Relaxed structures from a DFT study of a neutral As atom on Si's site in Cl-covered Si(001)-2×1

They can include metastable forms and reference structures, such as a clean host or a free molecule. Learned potentials proposed many of the starting structures, and made any amorphous part.

A slab (AsCl16H32Si223), relaxed in r2SCAN+rVV10 with the first 64 atoms held:
272
Lattice="15.3748 0 0 0 15.3748 0 0 0 32.5" pbc="T T F"
H 1.133 1.922 6
H 2.711 1.922 6
H 4.977 1.922 6
H 6.554 1.922 6
H 8.82 1.922 6
H 10.398 1.922 6
H 12.664 1.922 6
H 14.242 1.922 6
H 1.133 5.766 6
H 2.711 5.766 6
H 4.977 5.766 6
H 6.554 5.766 6
H 8.82 5.766 6
H 10.398 5.766 6
H 12.664 5.766 6
H 14.242 5.766 6
H 1.133 9.609 6
H 2.711 9.609 6
H 4.977 9.609 6
H 6.554 9.609 6
H 8.82 9.609 6
H 10.398 9.609 6
H 12.664 9.609 6
H 14.242 9.609 6
H 1.133 13.453 6
H 2.711 13.453 6
H 4.977 13.453 6
H 6.554 13.453 6
H 8.82 13.453 6
H 10.398 13.453 6
H 12.664 13.453 6
H 14.242 13.453 6
Si 0 1.922 6.968
Si 3.844 1.922 6.968
Si 7.687 1.922 6.968
Si 11.531 1.922 6.968
Si 0 5.766 6.968
Si 3.844 5.766 6.968
Si 7.687 5.766 6.968
Si 11.531 5.766 6.968
Si 0 9.609 6.968
Si 3.844 9.609 6.968
Si 7.687 9.609 6.968
Si 11.531 9.609 6.968
Si 0 13.453 6.968
Si 3.844 13.453 6.968
Si 7.687 13.453 6.968
Si 11.531 13.453 6.968
Si 0 0 8.327
Si 3.844 0 8.327
Si 7.687 0 8.327
Si 11.531 0 8.327
Si 0 3.844 8.327
Si 3.844 3.844 8.327
Si 7.687 3.844 8.327
Si 11.531 3.844 8.327
Si 0 7.687 8.327
Si 3.844 7.687 8.327
Si 7.687 7.687 8.327
Si 11.531 7.687 8.327
Si 0 11.531 8.327
Si 3.844 11.531 8.327
Si 7.687 11.531 8.327
Si 11.531 11.531 8.327
Si 1.922 0.001 9.683
Si 5.765 0 9.686
Si 9.609 -0.001 9.681
Si 13.453 -0.001 9.687
Si 1.922 3.844 9.682
Si 5.766 3.843 9.686
Si 9.609 3.843 9.681
Si 13.453 3.843 9.687
Si 1.922 7.688 9.682
Si 5.766 7.689 9.686
Si 9.609 7.688 9.68
Si 13.453 7.687 9.687
Si 1.922 11.531 9.682
Si 5.765 11.532 9.686
Si 9.609 11.532 9.681
Si 13.453 11.53 9.687
Si 1.923 1.924 11.04
Si 5.765 1.922 11.047
Si 9.611 1.921 11.037
Si 13.454 1.921 11.048
Si 1.921 5.766 11.038
Si 5.764 5.766 11.045
Si 9.61 5.766 11.035
Si 13.454 5.766 11.048
Si 1.921 9.609 11.04
Si 5.764 9.61 11.047
Si 9.609 9.61 11.037
Si 13.452 9.608 11.049
Si 1.921 13.454 11.039
Si 5.765 13.454 11.049
Si 9.609 13.453 11.038
Si 13.453 13.453 11.048
Si 0.006 1.922 12.404
Si 3.84 1.922 12.404
Si 7.694 1.918 12.399
Si 11.526 1.919 12.402
Si 0.006 5.766 12.404
Si 3.838 5.766 12.401
Si 7.693 5.766 12.397
Si 11.524 5.765 12.401
Si 0.005 9.611 12.404
Si 3.838 9.611 12.404
Si 7.692 9.615 12.399
Si 11.523 9.61 12.403
Si 0.006 13.453 12.403
Si 3.837 13.454 12.402
Si 7.693 13.454 12.401
Si 11.525 13.452 12.402
Si 0.009 0 13.762
Si 3.832 0 13.762
Si 7.697 0 13.762
Si 0.01 3.844 13.761
Si 3.831 3.848 13.763
Si 7.698 3.843 13.752
Si 11.528 3.844 13.759
Si 0.009 7.688 13.761
Si 3.828 7.685 13.761
Si 7.696 7.689 13.752
Si 11.525 7.685 13.762
Si 0.008 11.532 13.762
Si 3.831 11.533 13.762
Si 7.696 11.533 13.762
Si 11.522 11.531 13.762
Si 11.524 15.373 13.761
Si 1.921 0 15.142
Si 13.454 -0.001 15.102
Si 1.921 3.843 15.143
Si 5.772 3.83 15.097
Si 9.607 3.824 15.131
Si 13.454 3.842 15.103
Si 1.919 7.691 15.143
Si 5.769 7.707 15.094
Si 9.603 7.704 15.134
Si 13.453 7.69 15.104
Si 1.919 11.534 15.142
Si 5.763 11.537 15.099
Si 9.608 11.535 15.139
Si 13.452 11.533 15.102
Si 5.765 15.373 15.099
Si 9.611 15.37 15.138
Si 5.709 5.77 16.42
Si 13.454 5.767 16.449
Si 1.918 1.922 16.511
Si 5.757 1.915 16.455
Si 9.616 1.914 16.511
Si 13.455 1.92 16.454
Si 1.918 5.766 16.506
Si 9.666 5.761 16.467
Si 1.917 9.613 16.512
Si 5.756 9.618 16.455
Si 9.614 9.618 16.512
Si 13.454 9.612 16.454
Si 1.919 13.454 16.512
Si 5.762 13.455 16.456
Si 9.61 13.452 16.513
Si 13.453 13.454 16.455
Si 3.867 1.92 17.844
Si 7.657 1.91 17.827
Si 11.565 1.919 17.843
Si 15.344 1.92 17.845
As 7.657 5.766 17.843
Si 15.342 5.766 17.848
Si 3.867 9.617 17.844
Si 7.654 9.622 17.828
Si 11.564 9.616 17.844
Si 15.342 9.611 17.845
Si 3.87 13.456 17.843
Si 7.655 13.453 17.839
Si 11.562 13.455 17.843
Si 15.343 13.453 17.844
Si 3.86 5.77 17.86
Si 11.573 5.767 17.859
Si 3.885 0.001 19.205
Si 11.577 -0.001 19.205
Si 15.328 -0.001 19.204
Si 3.88 3.841 19.203
Si 7.648 3.79 19.241
Si 11.584 3.838 19.204
Si 15.33 3.842 19.202
Si 3.879 7.698 19.205
Si 7.639 7.741 19.243
Si 11.583 7.697 19.203
Si 15.327 7.689 19.203
Si 3.883 11.537 19.205
Si 7.64 11.533 19.208
Si 11.576 11.536 19.205
Si 15.328 11.532 19.203
Si 7.64 15.373 19.208
Si 1.919 0.002 20.472
Si 9.609 0 20.469
Si 1.917 3.846 20.474
Si 9.627 3.85 20.479
Si 1.914 7.691 20.476
Si 9.623 7.681 20.477
Si 1.917 11.535 20.472
Si 9.609 11.533 20.469
Si 5.762 0.002 20.652
Si 13.454 0 20.654
Si 13.457 3.844 20.658
Si 5.749 3.853 20.659
Si 5.745 7.686 20.664
Si 13.455 7.689 20.657
Si 5.761 11.534 20.653
Si 13.452 11.533 20.654
Si 1.919 1.923 21.801
Si 9.603 1.919 21.8
Si 1.918 5.769 21.802
Si 9.606 5.766 21.811
Si 1.916 9.614 21.802
Si 9.601 9.613 21.798
Si 1.919 13.456 21.801
Si 9.606 13.454 21.8
Si 5.766 1.922 22.047
Si 13.453 1.921 22.049
Si 13.453 5.767 22.049
Si 13.451 9.612 22.048
Si 5.762 13.455 22.048
Si 13.453 13.455 22.049
Si 5.761 5.769 22.059
Si 5.763 9.617 22.05
Si 0.095 1.926 23.292
Si 3.745 1.926 23.289
Si 7.781 1.926 23.291
Si 11.433 1.923 23.287
Si 0.094 5.77 23.294
Si 3.74 5.768 23.294
Si 7.78 5.769 23.297
Si 11.437 5.764 23.294
Si 0.093 9.615 23.293
Si 3.742 9.611 23.29
Si 7.78 9.612 23.29
Si 11.432 9.606 23.286
Si 0.095 13.458 23.293
Si 3.745 13.454 23.288
Si 7.78 13.456 23.288
Si 11.433 13.452 23.287
Si 0.716 0.004 24.505
Si 3.132 0.002 24.503
Si 8.399 0.002 24.503
Si 10.815 -0.001 24.5
Si 0.712 3.847 24.507
Si 3.128 3.845 24.508
Si 8.4 3.845 24.508
Si 10.815 3.842 24.505
Si 0.71 7.693 24.507
Si 3.126 7.691 24.508
Si 8.399 7.692 24.507
Si 10.815 7.688 24.505
Si 0.712 11.536 24.508
Si 3.128 11.534 24.505
Si 8.398 11.536 24.503
Si 10.814 11.531 24.5
Cl 0.013 0.008 26.44
Cl 3.843 0.002 26.435
Cl 7.692 0.006 26.437
Cl 11.526 0.002 26.432
Cl 0.006 3.849 26.441
Cl 3.839 3.844 26.44
Cl 7.691 3.848 26.441
Cl 11.525 3.839 26.438
Cl 0.003 7.692 26.441
Cl 3.838 7.689 26.439
Cl 7.692 7.692 26.44
Cl 11.524 7.686 26.438
Cl 0.007 11.537 26.442
Cl 3.839 11.53 26.437
Cl 7.692 11.532 26.437
Cl 11.526 11.522 26.431

A slab (AsCl16H32Si223), relaxed in r2SCAN+rVV10 with the first 64 atoms held:
272
Lattice="15.3748 0 0 0 15.3748 0 0 0 32.5" pbc="T T F"
H 1.133 1.922 6
H 2.711 1.922 6
H 4.977 1.922 6
H 6.554 1.922 6
H 8.82 1.922 6
H 10.398 1.922 6
H 12.664 1.922 6
H 14.242 1.922 6
H 1.133 5.766 6
H 2.711 5.766 6
H 4.977 5.766 6
H 6.554 5.766 6
H 8.82 5.766 6
H 10.398 5.766 6
H 12.664 5.766 6
H 14.242 5.766 6
H 1.133 9.609 6
H 2.711 9.609 6
H 4.977 9.609 6
H 6.554 9.609 6
H 8.82 9.609 6
H 10.398 9.609 6
H 12.664 9.609 6
H 14.242 9.609 6
H 1.133 13.453 6
H 2.711 13.453 6
H 4.977 13.453 6
H 6.554 13.453 6
H 8.82 13.453 6
H 10.398 13.453 6
H 12.664 13.453 6
H 14.242 13.453 6
Si 0 1.922 6.968
Si 3.844 1.922 6.968
Si 7.687 1.922 6.968
Si 11.531 1.922 6.968
Si 0 5.766 6.968
Si 3.844 5.766 6.968
Si 7.687 5.766 6.968
Si 11.531 5.766 6.968
Si 0 9.609 6.968
Si 3.844 9.609 6.968
Si 7.687 9.609 6.968
Si 11.531 9.609 6.968
Si 0 13.453 6.968
Si 3.844 13.453 6.968
Si 7.687 13.453 6.968
Si 11.531 13.453 6.968
Si 0 0 8.327
Si 3.844 0 8.327
Si 7.687 0 8.327
Si 11.531 0 8.327
Si 0 3.844 8.327
Si 3.844 3.844 8.327
Si 7.687 3.844 8.327
Si 11.531 3.844 8.327
Si 0 7.687 8.327
Si 3.844 7.687 8.327
Si 7.687 7.687 8.327
Si 11.531 7.687 8.327
Si 0 11.531 8.327
Si 3.844 11.531 8.327
Si 7.687 11.531 8.327
Si 11.531 11.531 8.327
Si 1.922 0 9.681
Si 5.766 0.001 9.686
Si 9.609 -0.001 9.681
Si 13.453 0 9.686
Si 1.922 3.842 9.682
Si 5.768 3.84 9.689
Si 9.607 3.838 9.681
Si 13.453 3.841 9.687
Si 1.922 7.688 9.683
Si 5.766 7.689 9.683
Si 9.609 7.686 9.678
Si 13.453 7.687 9.688
Si 1.921 11.534 9.681
Si 5.767 11.537 9.686
Si 9.607 11.535 9.683
Si 13.453 11.532 9.687
Si 1.921 1.921 11.039
Si 9.612 1.92 11.042
Si 13.455 1.92 11.05
Si 1.919 5.765 11.037
Si 5.75 5.771 11.046
Si 9.628 5.768 11.033
Si 13.458 5.763 11.047
Si 1.917 9.611 11.037
Si 5.747 9.608 11.043
Si 9.624 9.604 11.037
Si 13.456 9.609 11.048
Si 1.921 13.454 11.04
Si 9.612 13.454 11.042
Si 13.454 13.454 11.049
Si 5.764 1.921 11.052
Si 5.763 13.455 11.052
Si 0.006 1.921 12.405
Si 3.836 1.92 12.404
Si 7.694 1.92 12.401
Si 11.529 1.918 12.405
Si 7.697 5.71 12.367
Si 0.008 5.763 12.406
Si 3.829 5.759 12.407
Si 11.533 5.758 12.406
Si 0.005 9.611 12.406
Si 3.83 9.617 12.405
Si 11.533 9.615 12.407
Si 7.688 9.666 12.367
Si 0.007 13.454 12.405
Si 3.835 13.456 12.405
Si 7.694 13.455 12.401
Si 11.527 13.455 12.405
Si 0.01 0 13.764
Si 3.833 0.001 13.766
Si 7.698 0 13.77
Si 11.524 -0.001 13.766
Si 0.011 3.841 13.763
Si 3.83 3.839 13.765
Si 7.699 3.832 13.782
Si 11.526 3.838 13.766
Si 0.01 7.687 13.76
Si 3.823 7.689 13.75
As 7.698 7.688 13.765
Si 11.534 7.686 13.751
Si 0.01 11.533 13.763
Si 3.83 11.536 13.766
Si 7.696 11.544 13.782
Si 11.526 11.535 13.766
Si 1.921 0 15.146
Si 5.764 0.002 15.105
Si 13.455 0 15.105
Si 1.92 3.842 15.147
Si 5.76 3.836 15.106
Si 9.617 3.836 15.148
Si 13.457 3.841 15.106
Si 5.71 7.693 15.148
Si 13.456 7.688 15.11
Si 1.919 11.534 15.147
Si 5.759 11.539 15.107
Si 9.616 11.538 15.147
Si 13.456 11.532 15.106
Si 9.612 15.373 15.146
Si 1.921 7.686 15.151
Si 9.669 7.681 15.189
Si 1.922 1.92 16.516
Si 5.766 1.919 16.462
Si 9.612 1.916 16.52
Si 13.455 1.92 16.458
Si 9.607 5.746 16.527
Si 1.923 5.763 16.514
Si 5.774 5.751 16.465
Si 13.455 5.763 16.456
Si 1.921 9.611 16.514
Si 5.77 9.629 16.468
Si 9.603 9.623 16.523
Si 13.454 9.611 16.456
Si 1.921 13.455 16.515
Si 5.764 13.458 16.462
Si 9.61 13.456 16.519
Si 13.454 13.454 16.458
Si 3.874 1.922 17.847
Si 7.658 1.92 17.847
Si 11.565 1.92 17.847
Si 15.345 1.921 17.846
Si 3.873 5.77 17.845
Si 11.568 5.768 17.848
Si 15.346 5.764 17.847
Si 3.869 9.608 17.848
Si 11.565 9.606 17.845
Si 15.345 9.608 17.846
Si 3.872 13.456 17.847
Si 7.657 13.453 17.847
Si 11.563 13.453 17.846
Si 15.345 13.452 17.846
Si 7.659 5.763 17.856
Si 7.657 9.61 17.856
Si 3.889 0.001 19.207
Si 7.643 -0.001 19.209
Si 11.577 0 19.207
Si 15.331 -0.001 19.206
Si 3.893 3.844 19.205
Si 7.645 3.838 19.211
Si 11.578 3.842 19.206
Si 15.331 3.842 19.205
Si 3.891 7.688 19.208
Si 7.643 7.686 19.212
Si 11.576 7.688 19.207
Si 15.331 7.686 19.205
Si 3.89 11.534 19.206
Si 7.642 11.534 19.211
Si 11.574 11.532 19.205
Si 15.33 11.53 19.205
Si 1.922 0 20.472
Si 9.611 -0.001 20.473
Si 1.924 3.845 20.47
Si 9.613 3.843 20.475
Si 1.922 7.687 20.472
Si 9.611 7.687 20.476
Si 1.922 11.531 20.472
Si 9.61 11.531 20.475
Si 5.766 0 20.657
Si 13.454 -0.001 20.655
Si 5.767 3.843 20.658
Si 13.455 3.843 20.655
Si 5.765 7.687 20.66
Si 13.454 7.687 20.656
Si 5.765 11.531 20.658
Si 13.453 11.528 20.654
Si 1.924 1.923 21.799
Si 9.612 1.92 21.802
Si 1.924 5.766 21.8
Si 9.611 5.764 21.802
Si 1.924 9.609 21.8
Si 9.61 9.609 21.802
Si 1.923 13.453 21.8
Si 9.61 13.453 21.801
Si 13.455 1.921 22.048
Si 13.454 5.765 22.048
Si 13.454 9.608 22.049
Si 5.766 13.453 22.05
Si 13.454 13.451 22.047
Si 5.767 1.921 22.05
Si 5.767 5.764 22.051
Si 5.767 9.61 22.051
Si 0.098 1.923 23.288
Si 3.748 1.921 23.29
Si 7.786 1.922 23.29
Si 11.438 1.919 23.29
Si 0.098 5.766 23.288
Si 3.748 5.764 23.29
Si 7.786 5.766 23.291
Si 11.437 5.764 23.291
Si 0.098 9.61 23.289
Si 3.748 9.608 23.29
Si 7.785 9.61 23.291
Si 11.436 9.607 23.29
Si 0.097 13.453 23.288
Si 3.748 13.452 23.29
Si 7.785 13.453 23.29
Si 11.436 13.45 23.289
Si 0.714 0.001 24.502
Si 3.13 -0.001 24.503
Si 8.403 0 24.505
Si 0.714 3.844 24.503
Si 3.131 3.843 24.505
Si 8.403 3.843 24.505
Si 10.82 3.841 24.505
Si 0.715 7.688 24.503
Si 3.131 7.686 24.505
Si 8.403 7.688 24.505
Si 10.819 7.686 24.505
Si 0.715 11.532 24.503
Si 3.131 11.53 24.504
Si 8.402 11.532 24.505
Si 10.819 11.53 24.505
Si 10.82 15.372 24.505
Cl 0.006 0.003 26.435
Cl 3.837 -0.001 26.437
Cl 7.696 0.002 26.438
Cl 0.006 3.846 26.437
Cl 3.838 3.842 26.438
Cl 7.695 3.844 26.438
Cl 11.527 3.841 26.438
Cl 0.005 7.689 26.436
Cl 3.839 7.686 26.438
Cl 7.696 7.688 26.439
Cl 11.527 7.685 26.438
Cl 0.006 11.532 26.436
Cl 3.838 11.53 26.438
Cl 7.695 11.533 26.439
Cl 11.528 11.528 26.438
Cl 11.528 15.371 26.438

A slab (AsCl15H32Si223), relaxed in r2SCAN+rVV10 with the first 64 atoms held:
271
Lattice="15.3748 0 0 0 15.3748 0 0 0 32.5" pbc="T T F"
H 1.133 1.922 6
H 2.711 1.922 6
H 4.977 1.922 6
H 6.554 1.922 6
H 8.82 1.922 6
H 10.398 1.922 6
H 12.664 1.922 6
H 14.242 1.922 6
H 1.133 5.766 6
H 2.711 5.766 6
H 4.977 5.766 6
H 6.554 5.766 6
H 8.82 5.766 6
H 10.398 5.766 6
H 12.664 5.766 6
H 14.242 5.766 6
H 1.133 9.609 6
H 2.711 9.609 6
H 4.977 9.609 6
H 6.554 9.609 6
H 8.82 9.609 6
H 10.398 9.609 6
H 12.664 9.609 6
H 14.242 9.609 6
H 1.133 13.453 6
H 2.711 13.453 6
H 4.977 13.453 6
H 6.554 13.453 6
H 8.82 13.453 6
H 10.398 13.453 6
H 12.664 13.453 6
H 14.242 13.453 6
Si 0 1.922 6.968
Si 3.844 1.922 6.968
Si 7.687 1.922 6.968
Si 11.531 1.922 6.968
Si 0 5.766 6.968
Si 3.844 5.766 6.968
Si 7.687 5.766 6.968
Si 11.531 5.766 6.968
Si 0 9.609 6.968
Si 3.844 9.609 6.968
Si 7.687 9.609 6.968
Si 11.531 9.609 6.968
Si 0 13.453 6.968
Si 3.844 13.453 6.968
Si 7.687 13.453 6.968
Si 11.531 13.453 6.968
Si 0 0 8.327
Si 3.844 0 8.327
Si 7.687 0 8.327
Si 11.531 0 8.327
Si 0 3.844 8.327
Si 3.844 3.844 8.327
Si 7.687 3.844 8.327
Si 11.531 3.844 8.327
Si 0 7.687 8.327
Si 3.844 7.687 8.327
Si 7.687 7.687 8.327
Si 11.531 7.687 8.327
Si 0 11.531 8.327
Si 3.844 11.531 8.327
Si 7.687 11.531 8.327
Si 11.531 11.531 8.327
Si 1.922 0 9.681
Si 5.765 0 9.687
Si 9.609 0 9.681
Si 13.453 0 9.687
Si 1.922 3.844 9.681
Si 5.765 3.844 9.687
Si 9.609 3.844 9.681
Si 13.453 3.843 9.687
Si 1.922 7.687 9.681
Si 5.765 7.687 9.687
Si 9.609 7.687 9.681
Si 13.453 7.687 9.687
Si 1.922 11.531 9.681
Si 5.765 11.531 9.687
Si 9.609 11.531 9.681
Si 13.453 11.531 9.687
Si 1.922 1.922 11.036
Si 5.765 1.922 11.048
Si 9.609 1.922 11.037
Si 13.454 1.921 11.048
Si 1.922 5.765 11.037
Si 5.765 5.766 11.048
Si 9.609 5.766 11.037
Si 13.453 5.765 11.048
Si 1.922 9.609 11.037
Si 5.765 9.609 11.048
Si 9.609 9.609 11.037
Si 13.453 9.609 11.048
Si 1.922 13.453 11.036
Si 5.765 13.453 11.048
Si 9.609 13.453 11.037
Si 13.453 13.453 11.048
Si 0.008 1.921 12.401
Si 3.836 1.922 12.401
Si 7.693 1.921 12.401
Si 11.525 1.922 12.401
Si 0.007 5.765 12.401
Si 3.837 5.766 12.401
Si 7.694 5.765 12.401
Si 11.525 5.766 12.401
Si 0.007 9.609 12.401
Si 3.837 9.61 12.401
Si 7.694 9.609 12.401
Si 11.525 9.61 12.401
Si 0.008 13.453 12.401
Si 3.836 13.454 12.401
Si 7.693 13.453 12.401
Si 11.525 13.454 12.401
Si 0.013 0 13.762
Si 3.832 0 13.761
Si 7.696 0 13.761
Si 11.522 0 13.761
Si 0.011 3.842 13.76
Si 3.833 3.844 13.76
Si 7.697 3.843 13.76
Si 11.522 3.843 13.76
Si 0.011 7.687 13.76
Si 3.833 7.688 13.76
Si 7.697 7.687 13.76
Si 11.522 7.688 13.76
Si 0.011 11.532 13.76
Si 3.833 11.532 13.76
Si 7.697 11.531 13.76
Si 11.521 11.532 13.76
Si 1.923 0 15.147
Si 5.763 0 15.098
Si 9.609 0 15.14
Si 13.455 0 15.097
Si 1.921 3.843 15.141
Si 5.764 3.843 15.098
Si 9.609 3.843 15.139
Si 13.454 3.842 15.098
Si 1.922 7.687 15.142
Si 5.765 7.688 15.098
Si 9.61 7.687 15.139
Si 13.454 7.687 15.097
Si 1.921 11.532 15.141
Si 5.764 11.532 15.098
Si 9.609 11.532 15.139
Si 13.454 11.533 15.098
Si 5.763 1.921 16.449
Si 13.455 1.92 16.449
Si 5.764 5.765 16.448
Si 13.455 5.764 16.446
Si 5.764 9.61 16.448
Si 13.455 9.61 16.446
Si 5.763 13.454 16.448
Si 13.455 13.454 16.449
Si 1.923 1.924 16.514
Si 9.609 1.922 16.508
Si 1.922 5.765 16.509
Si 9.609 5.765 16.505
Si 1.921 9.61 16.509
Si 9.609 9.61 16.505
Si 1.923 13.451 16.514
Si 9.609 13.453 16.508
Si 3.877 1.925 17.845
Si 7.654 1.92 17.835
Si 11.564 1.919 17.836
Si 15.343 1.923 17.842
Si 3.874 5.764 17.838
Si 7.656 5.764 17.833
Si 11.564 5.762 17.832
Si 15.343 5.765 17.839
Si 3.874 9.61 17.838
Si 7.655 9.611 17.833
Si 11.564 9.612 17.832
Si 15.343 9.61 17.839
Si 3.877 13.45 17.845
Si 7.654 13.455 17.835
Si 11.564 13.456 17.836
Si 15.343 13.452 17.842
Si 3.888 0 19.2
Si 7.64 0 19.197
Si 11.573 0 19.201
Si 15.327 0 19.2
Si 3.894 3.849 19.207
Si 7.64 3.841 19.191
Si 11.581 3.841 19.192
Si 15.328 3.846 19.202
Si 3.886 7.687 19.194
Si 7.64 7.688 19.189
Si 11.583 7.687 19.184
Si 15.329 7.687 19.198
Si 3.894 11.526 19.207
Si 7.64 11.534 19.191
Si 11.581 11.534 19.193
Si 15.327 11.529 19.202
Si 9.609 3.834 20.447
Si 9.616 7.688 20.44
Si 9.609 11.541 20.447
Si 1.92 0 20.464
Si 9.604 0 20.467
Si 1.922 3.845 20.465
Si 1.921 7.687 20.463
Si 1.922 11.529 20.465
Si 5.765 0 20.648
Si 13.45 0 20.649
Si 5.763 7.688 20.639
Si 13.45 7.687 20.645
Si 13.449 3.848 20.653
Si 5.776 3.852 20.658
Si 5.776 11.523 20.657
Si 13.449 11.527 20.653
Si 1.919 1.922 21.791
Si 9.603 1.924 21.791
Si 1.921 5.767 21.793
Si 9.612 5.761 21.755
Si 1.921 9.608 21.793
Si 9.612 9.614 21.755
Si 1.919 13.453 21.791
Si 9.603 13.451 21.791
Si 5.765 1.923 22.041
Si 13.449 1.923 22.042
Si 13.443 5.774 22.047
Si 13.443 9.6 22.047
Si 5.765 13.452 22.041
Si 13.449 13.451 22.042
Si 5.781 5.783 22.05
Si 5.781 9.592 22.05
Si 0.094 1.922 23.281
Si 3.745 1.922 23.28
Si 7.779 1.934 23.286
Si 11.429 1.924 23.28
Si 0.093 5.769 23.285
Si 3.751 5.768 23.279
Si 7.825 5.827 23.261
Si 11.406 5.765 23.269
Si 7.825 9.549 23.261
Si 0.093 9.605 23.285
Si 3.751 9.607 23.279
Si 11.406 9.61 23.269
Si 7.779 13.441 23.286
Si 0.094 13.452 23.281
Si 3.745 13.453 23.28
Si 11.429 13.451 23.28
Si 0.712 0 24.495
Si 3.129 0 24.493
Si 8.397 0 24.496
Si 10.814 0 24.492
Si 0.713 3.845 24.494
Si 3.13 3.845 24.493
Si 10.805 3.846 24.49
Si 8.389 3.881 24.481
Si 0.718 7.687 24.504
Si 3.136 7.687 24.495
Si 10.729 7.687 24.459
Si 0.712 11.53 24.493
Si 3.13 11.529 24.492
Si 8.389 11.494 24.481
Si 10.805 11.529 24.49
As 8.284 7.688 24.727
Cl 0.007 0 26.429
Cl 3.837 0 26.427
Cl 7.696 0 26.432
Cl 11.523 0 26.425
Cl 0.01 3.843 26.429
Cl 3.831 3.842 26.429
Cl 7.677 3.929 26.414
Cl 11.518 3.855 26.422
Cl 0.013 7.687 26.438
Cl 3.881 7.688 26.417
Cl 11.488 7.687 26.376
Cl 7.676 11.446 26.414
Cl 0.009 11.531 26.429
Cl 3.83 11.533 26.429
Cl 11.518 11.52 26.422
